Relaxed structures from a DFT study of these cases:
- a layer of atomic F on the Si-terminated tetragonal MoSi2(112) surface; 4.8 F atoms/nm²
- subsurface interstitial F under the Si-terminated tetragonal MoSi2(112) surface
- inward diffusion of F at the Si-terminated tetragonal MoSi2(112) surface
- outward diffusion of F at the Si-terminated tetragonal MoSi2(112) surface
- the transition state for diffusion of F into the Si-terminated tetragonal MoSi2(112) surface

They can include metastable forms, forms that only their symmetry keeps from distorting, and reference structures, such as a clean host or a free molecule. Many lattices were held, and may come from another functional. Learned potentials proposed many of the starting structures, and made any amorphous part.

A slab (4 F, 20 Mo and 48 Si atoms), relaxed in rev-vdW-DF2 with the first 20 atoms held:
72
Lattice="9.0932 0 0 -4.5466 9.0856 0 0 0 24" pbc="T T F"
Si 2.273 3.452 5.5
Si 6.82 3.452 5.5
Si -2.273 7.995 5.5
Si 2.273 7.995 5.5
Si 0 2.289 6.172
Si 4.546 2.289 6.172
Si 0 6.832 6.172
Si 4.546 6.832 6.172
Mo 2.273 1.168 6.82
Mo 6.82 1.168 6.82
Mo -2.273 5.711 6.82
Mo 2.273 5.711 6.82
Si 0 0.047 7.468
Si 4.546 0.047 7.468
Si 0 4.59 7.468
Si 4.546 4.59 7.468
Si 2.273 3.426 8.141
Si 6.82 3.426 8.141
Si -2.273 7.969 8.141
Si 2.273 7.969 8.141
Mo 0.001 2.293 8.788
Mo 4.547 2.293 8.788
Mo 0.001 6.836 8.788
Mo 4.547 6.836 8.788
Si 2.274 1.16 9.405
Si 6.82 1.16 9.405
Si -2.273 5.703 9.405
Si 2.274 5.703 9.405
Si 0.002 0.005 10.104
Si 4.548 0.005 10.104
Si 0.002 4.548 10.104
Si 4.548 4.548 10.104
Mo 2.274 3.421 10.737
Mo 6.82 3.421 10.737
Mo -2.273 7.963 10.737
Mo 2.274 7.963 10.737
Si -0.001 2.306 11.444
Si 4.545 2.306 11.444
Si -0.001 6.849 11.444
Si 4.545 6.849 11.444
Si 2.274 1.142 12.079
Si 6.82 1.142 12.079
Si -2.273 5.685 12.079
Si 2.274 5.685 12.079
Mo 0 0.009 12.712
Mo 4.547 0.009 12.712
Mo 0 4.551 12.712
Mo 4.547 4.551 12.712
Si 2.273 3.398 13.316
Si 6.82 3.398 13.315
Si -2.273 7.94 13.315
Si 2.273 7.94 13.315
Si -0.001 2.298 14.237
Si 4.546 2.298 14.237
Si -0.001 6.841 14.237
Si 4.546 6.841 14.237
Mo 2.273 1.13 14.595
Mo 6.82 1.13 14.595
Mo -2.273 5.672 14.595
Mo 2.273 5.672 14.595
Si -0.005 0.054 15.308
Si 4.541 0.054 15.308
Si -0.005 4.597 15.308
Si 4.541 4.597 15.308
Si 2.249 3.339 15.911
Si 6.796 3.339 15.911
Si -2.298 7.882 15.911
Si 2.248 7.882 15.911
F 2.255 3.396 17.539
F 6.802 3.396 17.539
F -2.291 7.939 17.539
F 2.254 7.939 17.539

A slab (4 F, 20 Mo and 48 Si atoms), relaxed in rev-vdW-DF2 with the first 20 atoms held:
72
Lattice="9.0932 0 0 -4.5466 9.0856 0 0 0 24" pbc="T T F"
Si 2.273 3.452 5.5
Si 6.82 3.452 5.5
Si -2.273 7.995 5.5
Si 2.273 7.995 5.5
Si 0 2.289 6.172
Si 4.546 2.289 6.172
Si 0 6.832 6.172
Si 4.546 6.832 6.172
Mo 2.273 1.168 6.82
Mo 6.82 1.168 6.82
Mo -2.273 5.711 6.82
Mo 2.273 5.711 6.82
Si 0 0.047 7.468
Si 4.546 0.047 7.468
Si 0 4.59 7.468
Si 4.546 4.59 7.468
Si 2.273 3.426 8.141
Si 6.82 3.426 8.141
Si -2.273 7.969 8.141
Si 2.273 7.969 8.141
Mo 0 2.293 8.791
Mo 4.547 2.294 8.785
Mo 0.001 6.837 8.787
Mo 4.547 6.839 8.786
Si 2.272 1.161 9.404
Si 6.821 1.162 9.406
Si -2.272 5.705 9.403
Si 2.272 5.705 9.401
Si 0 0.007 10.117
Si 4.547 0.006 10.098
Si 4.547 4.549 10.101
Si 0.002 4.55 10.099
Mo 2.274 3.422 10.738
Mo 6.82 3.424 10.737
Mo -2.277 7.968 10.743
Mo 2.276 7.967 10.741
Si 0.002 2.309 11.436
Si 4.544 2.296 11.427
Si 4.547 6.845 11.416
Si -0.003 6.862 11.43
Si 2.275 1.142 12.085
Si 6.819 1.14 12.086
Si -2.268 5.694 12.077
Si 2.267 5.692 12.069
Mo 4.551 0.017 12.705
Mo -0.004 4.566 12.71
Mo 4.547 4.554 12.703
Mo 4.539 9.075 12.766
Si 2.275 3.413 13.318
Si 6.823 3.409 13.3
Si -2.3 7.953 13.334
Si 2.296 7.954 13.334
Si 0.004 2.349 14.142
Si 4.547 6.769 14.074
Si 4.528 2.326 14.193
Si -0.002 6.858 14.217
Mo 2.267 1.129 14.604
Mo 6.825 1.123 14.641
Mo -2.261 5.674 14.617
Mo 2.257 5.68 14.592
Si 4.541 0.116 15.279
Si 0.006 4.596 15.321
Si 4.498 4.642 15.325
Si 0.008 0.276 15.447
Si 6.715 3.365 15.757
Si 2.192 3.314 15.931
Si 1.97 7.826 15.936
Si -1.981 7.856 15.924
F 4.54 8.293 16.738
F -1.905 7.873 17.548
F 2.227 3.411 17.559
F 1.881 7.87 17.559

A slab (4 F, 20 Mo and 48 Si atoms), relaxed in rev-vdW-DF2 with the first 20 atoms held:
72
Lattice="9.0932 0 0 -4.5466 9.0856 0 0 0 24" pbc="T T F"
Si 2.273 3.452 5.5
Si 6.82 3.452 5.5
Si -2.273 7.995 5.5
Si 2.273 7.995 5.5
Si 0 2.289 6.172
Si 4.546 2.289 6.172
Si 0 6.832 6.172
Si 4.546 6.832 6.172
Mo 2.273 1.168 6.82
Mo 6.82 1.168 6.82
Mo -2.273 5.711 6.82
Mo 2.273 5.711 6.82
Si 0 0.047 7.468
Si 4.546 0.047 7.468
Si 0 4.59 7.468
Si 4.546 4.59 7.468
Si 2.273 3.426 8.141
Si 6.82 3.426 8.141
Si -2.273 7.969 8.141
Si 2.273 7.969 8.141
Mo 0 2.294 8.798
Mo 4.547 2.295 8.771
Mo 0 6.832 8.785
Mo 4.548 6.84 8.782
Si 2.268 1.159 9.414
Si 6.825 1.159 9.415
Si -2.273 5.71 9.41
Si 2.273 5.71 9.408
Si 0.002 0.004 10.11
Si 0.001 4.553 10.106
Si 4.546 4.571 10.12
Si 0.001 9.069 10.079
Mo 2.273 3.419 10.746
Mo -2.273 7.972 10.745
Mo 2.276 7.971 10.742
Mo 6.82 3.418 10.754
Si 4.544 2.253 11.293
Si 0.001 2.283 11.431
Si -0.001 6.849 11.443
Si 4.548 6.855 11.439
Si 2.312 1.159 12.146
Si -2.303 5.689 12.082
Si 2.304 5.688 12.074
Si 6.785 1.154 12.15
Mo -0.005 0.022 12.731
Mo -0.003 4.546 12.712
Mo 4.548 4.597 12.682
Mo 0.005 9.026 12.692
Si 2.168 3.408 13.311
Si 6.922 3.408 13.307
Si -2.277 7.949 13.325
Si 2.281 7.946 13.32
F 4.54 2.674 13.712
Si 0.008 6.785 14.122
Si 4.548 6.877 14.133
Si 0.002 2.29 14.277
Mo -2.286 5.649 14.648
Mo 2.291 5.653 14.616
Mo 2.248 1.123 14.696
Mo 6.838 1.102 14.739
Si 0.015 0.005 15.34
Si 0.002 4.666 15.342
Si -0.017 8.982 15.255
Si 4.516 2.289 15.445
Si 4.526 4.835 15.491
Si 6.871 3.352 15.769
Si 2.025 3.333 15.924
Si -2.258 7.831 15.953
Si 2.28 7.806 15.952
F 2.116 3.396 17.554
F -2.289 7.883 17.585
F 2.299 7.863 17.584

A slab (4 F, 20 Mo and 48 Si atoms), relaxed in rev-vdW-DF2 with the first 20 atoms held:
72
Lattice="9.0932 0 0 -4.5466 9.0856 0 0 0 24" pbc="T T F"
Si 2.273 3.452 5.5
Si 6.82 3.452 5.5
Si -2.273 7.995 5.5
Si 2.273 7.995 5.5
Si 0 2.289 6.172
Si 4.546 2.289 6.172
Si 0 6.832 6.172
Si 4.546 6.832 6.172
Mo 2.273 1.168 6.82
Mo 6.82 1.168 6.82
Mo -2.273 5.711 6.82
Mo 2.273 5.711 6.82
Si 0 0.047 7.468
Si 4.546 0.047 7.468
Si 0 4.59 7.468
Si 4.546 4.59 7.468
Si 2.273 3.426 8.141
Si 6.82 3.426 8.141
Si -2.273 7.969 8.141
Si 2.273 7.969 8.141
Mo 0.003 2.29 8.808
Mo 4.55 2.291 8.794
Mo -0.012 6.842 8.817
Mo 4.554 6.839 8.792
Si 2.276 1.162 9.409
Si 6.822 1.16 9.4
Si -2.27 5.704 9.411
Si 2.266 5.705 9.397
Si 4.551 0.014 10.108
Si 9.085 0.012 10.095
Si 4.55 4.535 10.091
Si 0.005 4.553 10.116
Mo 2.278 7.966 10.745
Mo 2.284 3.429 10.751
Mo 6.832 3.417 10.761
Mo -2.271 7.963 10.8
Si 4.504 6.809 11.335
Si 0.013 2.295 11.445
Si 4.561 2.294 11.413
Si -0.025 6.866 11.463
Si 6.814 1.139 12.087
Si 2.331 1.194 12.109
Si -2.257 5.612 12.086
Si 2.249 5.682 12.071
Mo 4.616 0.052 12.711
Mo 0.003 4.559 12.744
Mo 4.562 4.568 12.723
Mo -4.513 9.045 12.742
F -2.64 7.904 12.913
Si 2.272 3.407 13.319
Si 6.829 3.37 13.341
Si 2.285 7.955 13.322
Si 4.462 6.754 13.896
Si 0.014 6.802 14.114
Si 4.565 2.268 14.164
Si 0.028 2.337 14.288
Mo 2.273 1.178 14.629
Mo 2.274 5.679 14.629
Mo 6.878 1.073 14.657
Mo -2.339 5.52 14.814
Si 4.468 4.459 15.312
Si -1.892 7.905 15.275
Si 0.083 0.006 15.376
Si 4.578 0.163 15.376
Si 0.05 4.59 15.369
Si 7.007 3.264 15.83
Si 2.26 3.298 15.947
Si 2.04 7.849 15.942
Si 4.99 6.785 16.262
F 2.248 3.377 17.578
F 2.051 7.917 17.573
F 4.812 6.596 17.865

A slab (4 F, 20 Mo and 48 Si atoms), relaxed in rev-vdW-DF2 with the first 20 atoms held:
72
Lattice="9.0932 0 0 -4.5466 9.0856 0 0 0 24" pbc="T T F"
Si 2.273 3.452 5.5
Si 6.82 3.452 5.5
Si -2.273 7.995 5.5
Si 2.273 7.995 5.5
Si 0 2.289 6.172
Si 4.546 2.289 6.172
Si 0 6.832 6.172
Si 4.546 6.832 6.172
Mo 2.273 1.168 6.82
Mo 6.82 1.168 6.82
Mo -2.273 5.711 6.82
Mo 2.273 5.711 6.82
Si 0 0.047 7.468
Si 4.546 0.047 7.468
Si 0 4.59 7.468
Si 4.546 4.59 7.468
Si 2.273 3.426 8.141
Si 6.82 3.426 8.141
Si -2.273 7.969 8.141
Si 2.273 7.969 8.141
Mo 0.006 2.295 8.794
Mo 4.536 2.301 8.817
Mo 0.003 6.831 8.81
Mo 4.55 6.832 8.799
Si 2.276 1.159 9.41
Si 6.815 1.16 9.396
Si -2.272 5.702 9.4
Si 2.276 5.703 9.409
Si 4.552 0.006 10.111
Si -0.007 4.551 10.098
Si 4.549 4.563 10.126
Si -4.538 9.079 10.089
Mo 6.823 3.427 10.75
Mo 2.286 7.97 10.748
Mo 2.276 3.42 10.795
Mo -2.259 7.96 10.761
Si -0.043 2.265 11.349
Si 4.522 2.319 11.44
Si 0.015 6.827 11.443
Si 4.563 6.841 11.422
Si 2.291 1.071 12.094
Si 6.807 1.135 12.062
Si -2.289 5.684 12.091
Si 2.334 5.74 12.116
Mo 0.011 0.031 12.722
Mo 4.57 0.001 12.737
Mo 0.046 4.505 12.75
Mo 4.606 4.589 12.742
F 1.873 3.357 12.894
Si 6.861 3.416 13.308
Si -2.249 7.912 13.333
Si 2.284 7.954 13.317
Si -0.087 2.207 13.993
Si 4.614 2.195 13.999
Si 4.595 6.848 14.149
Si 0.035 6.889 14.321
Mo 6.818 1.12 14.64
Mo -2.2 5.635 14.638
Mo 2.295 5.771 14.644
Mo 2.242 1.008 14.736
Si 2.869 3.42 14.979
Si 4.518 9.023 15.318
Si 4.581 0.052 15.366
Si 0.125 4.586 15.39
Si 4.606 4.896 15.584
Si 6.556 3.35 15.738
Si -2.06 7.824 15.949
Si 2.285 7.888 15.967
Si 0.784 2.382 16.267
F -2.161 7.825 17.576
F 2.258 7.972 17.595
F 0.434 2.177 17.841

A slab (4 F, 20 Mo and 48 Si atoms), relaxed in rev-vdW-DF2 with the first 20 atoms held:
72
Lattice="9.0932 0 0 -4.5466 9.0856 0 0 0 24" pbc="T T F"
Si 2.273 3.452 5.5
Si 6.82 3.452 5.5
Si -2.273 7.995 5.5
Si 2.273 7.995 5.5
Si 0 2.289 6.172
Si 4.546 2.289 6.172
Si 0 6.832 6.172
Si 4.546 6.832 6.172
Mo 2.273 1.168 6.82
Mo 6.82 1.168 6.82
Mo -2.273 5.711 6.82
Mo 2.273 5.711 6.82
Si 0 0.047 7.468
Si 4.546 0.047 7.468
Si 0 4.59 7.468
Si 4.546 4.59 7.468
Si 2.273 3.426 8.141
Si 6.82 3.426 8.141
Si -2.273 7.969 8.141
Si 2.273 7.969 8.141
Mo 4.599 2.323 8.73
Mo -0.009 2.303 8.794
Mo 0.008 6.824 8.8
Mo 4.557 6.849 8.807
Si 2.178 1.124 9.339
Si 6.8 1.175 9.44
Si -2.261 5.72 9.415
Si 2.283 5.699 9.418
Si 9.081 0.005 10.118
Si -0.01 4.555 10.11
Si 4.586 4.627 10.122
Si 0.039 8.991 10.082
F 3.994 2.212 10.78
Mo 6.855 3.442 10.766
Mo 2.244 3.454 10.793
Mo -2.256 8.002 10.762
Mo 2.297 7.953 10.767
Si 0.021 2.303 11.462
Si 0.01 6.84 11.479
Si 4.574 6.869 11.463
Si 6.922 1.068 12.081
Si -2.249 5.701 12.11
Si 2.289 5.696 12.118
Si 2.221 1.104 12.221
Si 4.938 2.317 12.326
Mo 0.038 4.538 12.737
Mo 4.571 4.644 12.765
Mo 0.035 9.028 12.814
Mo -4.533 9.083 12.773
Si 2.369 3.384 13.362
Si 6.919 3.441 13.382
Si -2.24 7.92 13.366
Si 2.287 7.926 13.368
Si 0.042 2.284 14.275
Si 0.026 6.802 14.263
Si 4.565 6.872 14.31
Mo 2.305 5.658 14.649
Mo 2.285 1.105 14.71
Mo 6.827 1.13 14.69
Mo -2.261 5.65 14.68
Si 4.526 2.294 14.827
Si 0.01 0.033 15.393
Si 0.037 4.605 15.36
Si 4.54 4.641 15.408
Si 0.019 9.012 15.401
Si 6.904 3.359 15.835
Si 2.126 3.333 15.968
Si 2.302 7.839 15.982
Si -2.262 7.854 15.984
F 2.193 3.364 17.598
F -2.297 7.851 17.615
F 2.33 7.872 17.612

A slab (4 F, 20 Mo and 48 Si atoms), relaxed in rev-vdW-DF2 with the first 20 atoms held:
72
Lattice="9.0932 0 0 -4.5466 9.0856 0 0 0 24" pbc="T T F"
Si 2.273 3.452 5.5
Si 6.82 3.452 5.5
Si -2.273 7.995 5.5
Si 2.273 7.995 5.5
Si 0 2.289 6.172
Si 4.546 2.289 6.172
Si 0 6.832 6.172
Si 4.546 6.832 6.172
Mo 2.273 1.168 6.82
Mo 6.82 1.168 6.82
Mo -2.273 5.711 6.82
Mo 2.273 5.711 6.82
Si 0 0.047 7.468
Si 4.546 0.047 7.468
Si 0 4.59 7.468
Si 4.546 4.59 7.468
Si 2.273 3.426 8.141
Si 6.82 3.426 8.141
Si -2.273 7.969 8.141
Si 2.273 7.969 8.141
Mo 0 2.296 8.783
Mo 4.547 2.289 8.786
Mo 0 6.836 8.799
Mo 4.547 6.838 8.775
Si 2.273 1.166 9.407
Si 6.82 1.166 9.409
Si -2.268 5.702 9.416
Si 2.268 5.701 9.414
Si 0 0.027 10.124
Si 4.548 0.008 10.102
Si 0.002 4.548 10.109
Si 4.546 4.531 10.078
Mo 2.271 3.425 10.742
Mo 6.822 3.429 10.742
Mo -2.271 7.964 10.75
Mo 2.272 7.964 10.747
Si 4.548 6.799 11.307
Si 0 2.309 11.435
Si 4.543 2.304 11.438
Si -0.001 6.828 11.432
Si 2.244 1.141 12.077
Si 6.847 1.144 12.077
Si -2.309 5.701 12.148
Si 2.31 5.704 12.144
Mo -0.01 0.048 12.695
Mo 4.552 0.003 12.72
Mo 4.548 4.484 12.68
Mo -0.001 4.561 12.724
Si 2.269 3.409 13.319
Si 6.823 3.411 13.312
Si -2.174 7.944 13.309
Si 2.18 7.957 13.311
F 4.561 7.226 13.789
Si 4.544 2.245 14.11
Si 0.01 2.334 14.111
Si -0.003 6.837 14.304
Mo 2.258 1.106 14.621
Mo 6.84 1.104 14.658
Mo -2.248 5.652 14.723
Mo 2.253 5.667 14.696
Si 4.521 4.458 15.239
Si 4.537 0.107 15.329
Si 0.033 4.558 15.341
Si 0.016 0.311 15.504
Si 4.532 6.848 15.522
Si 6.874 3.319 15.795
Si 2.312 3.273 15.946
Si -2.117 7.9 15.921
Si 2.052 7.87 15.933
F 2.297 3.339 17.578
F -2.157 7.948 17.554
F 2.118 7.945 17.563

A slab (4 F, 20 Mo and 48 Si atoms), relaxed in rev-vdW-DF2 with the first 20 atoms held:
72
Lattice="9.0932 0 0 -4.5466 9.0856 0 0 0 24" pbc="T T F"
Si 2.273 3.452 5.5
Si 6.82 3.452 5.5
Si -2.273 7.995 5.5
Si 2.273 7.995 5.5
Si 0 2.289 6.172
Si 4.546 2.289 6.172
Si 0 6.832 6.172
Si 4.546 6.832 6.172
Mo 2.273 1.168 6.82
Mo 6.82 1.168 6.82
Mo -2.273 5.711 6.82
Mo 2.273 5.711 6.82
Si 0 0.047 7.468
Si 4.546 0.047 7.468
Si 0 4.59 7.468
Si 4.546 4.59 7.468
Si 2.273 3.426 8.141
Si 6.82 3.426 8.141
Si -2.273 7.969 8.141
Si 2.273 7.969 8.141
Mo 0.002 2.293 8.785
Mo 4.546 2.294 8.787
Mo 0.001 6.835 8.786
Mo 4.546 6.834 8.782
Si 2.275 1.161 9.406
Si 6.818 1.159 9.402
Si -2.273 5.705 9.405
Si 2.274 5.7 9.406
Si 0.001 0.001 10.101
Si 4.546 0.006 10.107
Si 0.005 4.55 10.104
Si 4.545 4.547 10.105
Mo 6.823 3.418 10.729
Mo -2.271 7.964 10.735
Mo 2.27 7.963 10.731
Mo 2.273 3.419 10.753
Si 0.008 2.303 11.425
Si 0.003 6.849 11.445
Si 4.546 6.84 11.432
Si 4.538 2.307 11.45
Si 6.814 1.134 12.068
Si 2.275 1.158 12.081
Si -2.268 5.687 12.078
Si 2.276 5.675 12.073
Mo -0.003 0.007 12.702
Mo 4.547 0.015 12.715
Mo -0.006 4.544 12.713
Mo 4.558 4.558 12.696
Si 6.81 3.394 13.282
Si -2.267 7.939 13.308
Si 2.274 7.93 13.309
Si 2.286 3.418 13.452
Si -0.021 2.266 14.1
Si 4.502 2.302 14.226
Si 4.572 6.823 14.232
Si -0.003 6.829 14.258
Mo 2.236 1.09 14.612
Mo 6.813 1.12 14.608
Mo -2.25 5.657 14.608
Mo 2.28 5.722 14.576
Si 9.063 0.024 15.279
Si 4.518 0.067 15.301
Si 0.07 4.54 15.315
Si 4.458 4.616 15.343
Si 6.729 3.377 15.713
Si -2.305 7.863 15.902
Si 2.216 7.889 15.914
Si 1.496 2.687 16.444
F 0.4 2.158 17.539
F 2.519 3.445 17.46
F -2.333 7.889 17.532
F 2.214 7.939 17.542

A slab (4 F, 20 Mo and 48 Si atoms), relaxed in rev-vdW-DF2 with the first 20 atoms held:
72
Lattice="9.0932 0 0 -4.5466 9.0856 0 0 0 24" pbc="T T F"
Si 2.273 3.452 5.5
Si 6.82 3.452 5.5
Si -2.273 7.995 5.5
Si 2.273 7.995 5.5
Si 0 2.289 6.172
Si 4.546 2.289 6.172
Si 0 6.832 6.172
Si 4.546 6.832 6.172
Mo 2.273 1.168 6.82
Mo 6.82 1.168 6.82
Mo -2.273 5.711 6.82
Mo 2.273 5.711 6.82
Si 0 0.047 7.468
Si 4.546 0.047 7.468
Si 0 4.59 7.468
Si 4.546 4.59 7.468
Si 2.273 3.426 8.141
Si 6.82 3.426 8.141
Si -2.273 7.969 8.141
Si 2.273 7.969 8.141
Mo 0 2.293 8.78
Mo 4.546 2.295 8.779
Mo 0.001 6.833 8.782
Mo 4.547 6.839 8.788
Si 2.271 1.162 9.403
Si 6.822 1.161 9.405
Si -2.276 5.705 9.411
Si 2.276 5.706 9.415
Si 4.551 0.006 10.099
Si 0.002 4.546 10.099
Si 4.545 4.558 10.096
Si -4.547 9.084 10.108
Mo 2.276 3.422 10.74
Mo 6.815 3.429 10.731
Mo -2.262 7.964 10.729
Mo 2.268 7.964 10.737
Si -0.004 2.292 11.431
Si 4.547 2.307 11.43
Si 0.003 6.835 11.425
Si 4.553 6.863 11.508
Si 2.282 1.124 12.067
Si 6.817 1.136 12.068
Si -2.297 5.693 12.112
Si 2.303 5.695 12.111
Mo -0.001 0.052 12.689
Mo 0.003 4.55 12.697
Mo 4.541 4.509 12.702
Mo 0.006 9.07 12.699
Si 2.253 3.402 13.306
Si 6.836 3.43 13.302
Si -2.342 7.904 13.318
Si 2.373 7.913 13.364
Si 4.501 2.27 14.109
Si 0.046 6.832 14.136
Si 0.018 2.358 14.204
Mo 2.241 1.066 14.595
Mo 6.831 1.16 14.604
Mo -2.209 5.677 14.65
Mo 2.249 5.658 14.66
Si 4.69 0.156 15.246
Si -0.029 0.203 15.334
Si 4.435 4.476 15.258
Si 0.021 4.608 15.31
Si 6.67 3.347 15.769
Si 2.272 3.239 15.908
Si -1.632 7.926 15.915
Si 2.44 7.923 16.002
F 5.632 6.774 16.176
Si 3.96 6.241 16.838
F 2.218 3.277 17.542
F -1.573 7.827 17.538
F 1.835 8.233 17.51

A slab (4 F, 20 Mo and 48 Si atoms), relaxed in rev-vdW-DF2 with the first 20 atoms held:
72
Lattice="9.0932 0 0 -4.5466 9.0856 0 0 0 24" pbc="T T F"
Si 2.273 3.452 5.5
Si 6.82 3.452 5.5
Si -2.273 7.995 5.5
Si 2.273 7.995 5.5
Si 0 2.289 6.172
Si 4.546 2.289 6.172
Si 0 6.832 6.172
Si 4.546 6.832 6.172
Mo 2.273 1.168 6.82
Mo 6.82 1.168 6.82
Mo -2.273 5.711 6.82
Mo 2.273 5.711 6.82
Si 0 0.047 7.468
Si 4.546 0.047 7.468
Si 0 4.59 7.468
Si 4.546 4.59 7.468
Si 2.273 3.426 8.141
Si 6.82 3.426 8.141
Si -2.273 7.969 8.141
Si 2.273 7.969 8.141
Mo 0.001 2.293 8.779
Mo 4.546 2.293 8.779
Mo 0 6.834 8.784
Mo 4.547 6.838 8.787
Si 2.271 1.162 9.404
Si 6.822 1.163 9.407
Si -2.275 5.705 9.415
Si 2.276 5.704 9.412
Si 0.001 0 10.099
Si 4.548 0.001 10.103
Si 0.003 4.548 10.107
Si 4.548 4.554 10.085
Mo 2.272 3.423 10.733
Mo 6.824 3.424 10.732
Mo -2.265 7.96 10.739
Mo 2.265 7.96 10.735
Si 0.001 2.306 11.435
Si 4.546 2.3 11.422
Si -0.002 6.836 11.44
Si 4.548 6.857 11.498
Si 2.29 1.128 12.071
Si 6.807 1.131 12.073
Si -2.298 5.69 12.127
Si 2.303 5.694 12.116
Mo -0.004 0.066 12.664
Mo 4.55 4.499 12.669
Mo 0.002 4.56 12.718
Mo 0.007 9.071 12.703
Si 2.266 3.401 13.305
Si 6.829 3.4 13.3
Si -2.411 7.896 13.333
Si 2.404 7.914 13.328
Si 4.543 2.235 14.106
Si 0.018 2.316 14.226
Si -0.001 6.838 14.199
Mo 2.267 1.105 14.587
Mo 6.834 1.105 14.625
Mo -2.275 5.653 14.689
Mo 2.283 5.672 14.655
Si 0.01 0.016 15.241
Si 4.516 4.464 15.17
Si 4.545 0.092 15.262
Si 0.039 4.598 15.321
Si 6.856 3.31 15.771
Si 4.548 6.764 15.75
Si 2.308 3.275 15.913
Si -2.046 7.901 15.917
Si 2.034 7.881 15.916
F 4.547 6.596 17.393
F 2.309 3.324 17.541
F -1.979 7.959 17.542
F 1.97 7.951 17.541

A slab (4 F, 20 Mo and 48 Si atoms), relaxed in rev-vdW-DF2 with the first 20 atoms held:
72
Lattice="9.0932 0 0 -4.5466 9.0856 0 0 0 24" pbc="T T F"
Si 2.273 3.452 5.5
Si 6.82 3.452 5.5
Si -2.273 7.995 5.5
Si 2.273 7.995 5.5
Si 0 2.289 6.172
Si 4.546 2.289 6.172
Si 0 6.832 6.172
Si 4.546 6.832 6.172
Mo 2.273 1.168 6.82
Mo 6.82 1.168 6.82
Mo -2.273 5.711 6.82
Mo 2.273 5.711 6.82
Si 0 0.047 7.468
Si 4.546 0.047 7.468
Si 0 4.59 7.468
Si 4.546 4.59 7.468
Si 2.273 3.426 8.141
Si 6.82 3.426 8.141
Si -2.273 7.969 8.141
Si 2.273 7.969 8.141
Mo 0 2.293 8.788
Mo 4.547 2.295 8.787
Mo 0.001 6.835 8.787
Mo 4.547 6.835 8.786
Si 2.272 1.16 9.404
Si 6.82 1.158 9.405
Si -2.274 5.702 9.403
Si 2.274 5.701 9.404
Si 0 0.003 10.102
Si 4.546 0.003 10.102
Si 0.003 4.546 10.104
Si 4.547 4.554 10.125
Mo 2.271 3.416 10.738
Mo 6.822 3.418 10.738
Mo -2.271 7.966 10.735
Mo 2.27 7.963 10.736
Si 0.005 2.304 11.445
Si 4.546 2.301 11.429
Si 0 6.844 11.442
Si 4.548 6.848 11.432
Si 2.267 1.143 12.078
Si 6.821 1.14 12.081
Si -2.276 5.691 12.078
Si 2.279 5.68 12.071
Mo 4.547 0.012 12.709
Mo 9.086 0.007 12.712
Mo -0.002 4.552 12.708
Mo 4.545 4.558 12.695
Si 2.285 3.414 13.327
Si 6.858 3.409 13.292
Si -2.274 7.942 13.316
Si 2.27 7.938 13.317
Si 4.49 2.281 14.147
Si -0.001 6.837 14.244
Si 4.547 6.792 14.159
Si -0.006 2.29 14.262
Mo 2.27 1.129 14.594
Mo 6.804 1.108 14.612
Mo -2.271 5.681 14.602
Mo 2.269 5.663 14.592
Si 9.079 0.025 15.299
Si 4.524 0.051 15.301
Si -0.042 4.6 15.321
Si 6.329 3.351 15.636
Si 4.457 4.918 15.778
Si 2.18 3.348 15.904
Si -2.305 7.887 15.911
Si 2.226 7.853 15.921
F 4.54 5.35 17.36
F 2.154 3.328 17.534
F -2.281 7.936 17.537
F 2.203 7.935 17.546

A slab (4 F, 20 Mo and 48 Si atoms), relaxed in rev-vdW-DF2 with the first 20 atoms held:
72
Lattice="9.0932 0 0 -4.5466 9.0856 0 0 0 24" pbc="T T F"
Si 2.273 3.452 5.5
Si 6.82 3.452 5.5
Si -2.273 7.995 5.5
Si 2.273 7.995 5.5
Si 0 2.289 6.172
Si 4.546 2.289 6.172
Si 0 6.832 6.172
Si 4.546 6.832 6.172
Mo 2.273 1.168 6.82
Mo 6.82 1.168 6.82
Mo -2.273 5.711 6.82
Mo 2.273 5.711 6.82
Si 0 0.047 7.468
Si 4.546 0.047 7.468
Si 0 4.59 7.468
Si 4.546 4.59 7.468
Si 2.273 3.426 8.141
Si 6.82 3.426 8.141
Si -2.273 7.969 8.141
Si 2.273 7.969 8.141
Mo 0 2.291 8.809
Mo 4.547 2.302 8.777
Mo -0.004 6.836 8.802
Mo 4.551 6.837 8.808
Si 2.312 1.16 9.317
Si 6.816 1.163 9.407
Si -2.276 5.698 9.401
Si 2.27 5.714 9.412
Si 4.543 0.01 10.105
Si 0.011 4.558 10.107
Si 4.521 4.574 10.132
Si 4.511 9.073 10.093
Mo 6.821 3.442 10.746
Mo 2.254 3.409 10.772
Mo -2.284 7.959 10.766
Mo 2.287 7.968 10.757
Si 4.636 2.347 11.35
Si -0.005 6.808 11.441
Si -0.115 2.372 11.49
Si 4.541 6.836 11.49
Si 1.93 1.131 11.714
Si 6.804 1.143 12.132
Si -2.297 5.677 12.125
Si 2.269 5.682 12.111
Mo -0.035 4.563 12.746
Mo 0.121 8.946 12.671
Mo -0.004 0.029 12.791
Mo 4.523 4.526 12.769
F 3.18 1.272 13.003
Si 6.749 3.395 13.347
Si 2.215 3.517 13.418
Si -2.291 7.898 13.366
Si 2.276 7.929 13.361
Si -0.006 2.31 14.236
Si 0.003 6.844 14.253
Si 4.547 6.89 14.275
Mo 6.787 1.138 14.688
Mo -2.29 5.676 14.677
Mo 2.275 5.709 14.659
Mo 2.193 1.172 14.825
Si 4.559 2.483 14.808
Si 4.553 0.014 15.319
Si -0.02 0.062 15.42
Si 0.026 4.646 15.363
Si 4.53 4.742 15.462
Si 7.014 3.355 15.795
Si 2.202 3.411 16.034
Si -2.154 7.875 15.992
Si 2.357 7.88 15.988
F -2.181 7.879 17.624
F 2.299 7.951 17.616
F 2.231 3.513 17.663
